Relaxed point defects in V4GaN2 (Cmcm)

Each is one defect in a periodic cell, named by the atoms that it adds and removes. Nearby atoms may have rearranged, and its site needn't be the most stable one. Unless it was free, the lattice is the bulk crystal's, which may come from another functional.

One N vacancy (Ga12N23V48, net moment 0.1 μB), relaxed in r2SCAN:
83
Lattice="8.9935 0 0 0 -10.0121 0 0 0 -10.2581" pbc="T T T"
V 0 -9.984 -10.252
V 2.998 -10.002 -10.245
V 5.995 -10.002 -10.245
N 2.994 -6.356 -9.659
N 6 -6.356 -9.659
N 4.497 -1.355 -9.65
N 1.493 -1.343 -9.657
N 7.5 -1.343 -9.657
V 1.546 -7.613 -9.15
V 4.497 -7.579 -9.17
V 7.447 -7.613 -9.15
V 0 -2.587 -9.199
V 2.986 -2.586 -9.186
V 6.007 -2.586 -9.186
V 0 -6.142 -7.924
Ga 0 -8.969 -7.686
Ga 3.022 -8.997 -7.664
Ga 5.971 -8.997 -7.664
V 2.996 -5.973 -7.716
V 5.998 -5.973 -7.716
Ga 1.45 -4.005 -7.703
Ga 4.497 -3.968 -7.692
Ga 7.543 -4.005 -7.703
V 1.496 -0.986 -7.698
V 4.497 -1.031 -7.695
V 7.497 -0.986 -7.698
V 1.489 -7.589 -6.17
V 4.497 -7.566 -6.175
V 7.504 -7.589 -6.17
V 0 -2.55 -6.197
V 2.988 -2.584 -6.203
V 6.005 -2.584 -6.203
N 0 -6.33 -5.8
N 2.986 -6.338 -5.756
N 6.007 -6.338 -5.756
N 4.497 -1.356 -5.726
N 1.503 -1.341 -5.724
N 7.491 -1.341 -5.724
V 1.477 -5.014 -5.157
V 7.516 -5.014 -5.157
V 4.497 -4.999 -5.136
V 0 -0.006 -5.11
V 3.006 -0.012 -5.104
V 5.987 -0.012 -5.104
N 1.498 -8.666 -4.522
N 4.497 -8.66 -4.515
N 7.495 -8.666 -4.522
N 0 -3.658 -4.538
N 2.996 -3.659 -4.54
N 5.997 -3.659 -4.54
V 0 -7.397 -4.086
V 2.993 -7.411 -4.072
V 6 -7.411 -4.072
V 1.498 -2.43 -4.055
V 4.497 -2.42 -4.055
V 7.496 -2.43 -4.055
V 1.477 -8.966 -2.552
V 4.497 -8.994 -2.555
V 7.516 -8.966 -2.552
Ga 1.494 -6.036 -2.552
Ga 4.497 -6.033 -2.563
Ga 7.499 -6.036 -2.552
V 0 -4.027 -2.568
V 3.002 -4.004 -2.587
V 5.991 -4.004 -2.587
Ga 0 -1.012 -2.557
Ga 2.987 -1.009 -2.554
Ga 6.006 -1.009 -2.554
V 2.987 -7.427 -1.064
V 6.007 -7.427 -1.064
V 1.495 -2.428 -1.065
V 4.497 -2.424 -1.061
V 7.498 -2.428 -1.065
V 0 -7.337 -0.94
N 1.492 -8.653 -0.591
N 4.497 -8.656 -0.587
N 7.502 -8.653 -0.591
N 0 -3.674 -0.601
N 2.997 -3.658 -0.61
N 5.997 -3.658 -0.61
V 1.55 -4.974 -0.023
V 4.497 -5.005 -0.008
V 7.443 -4.974 -0.023
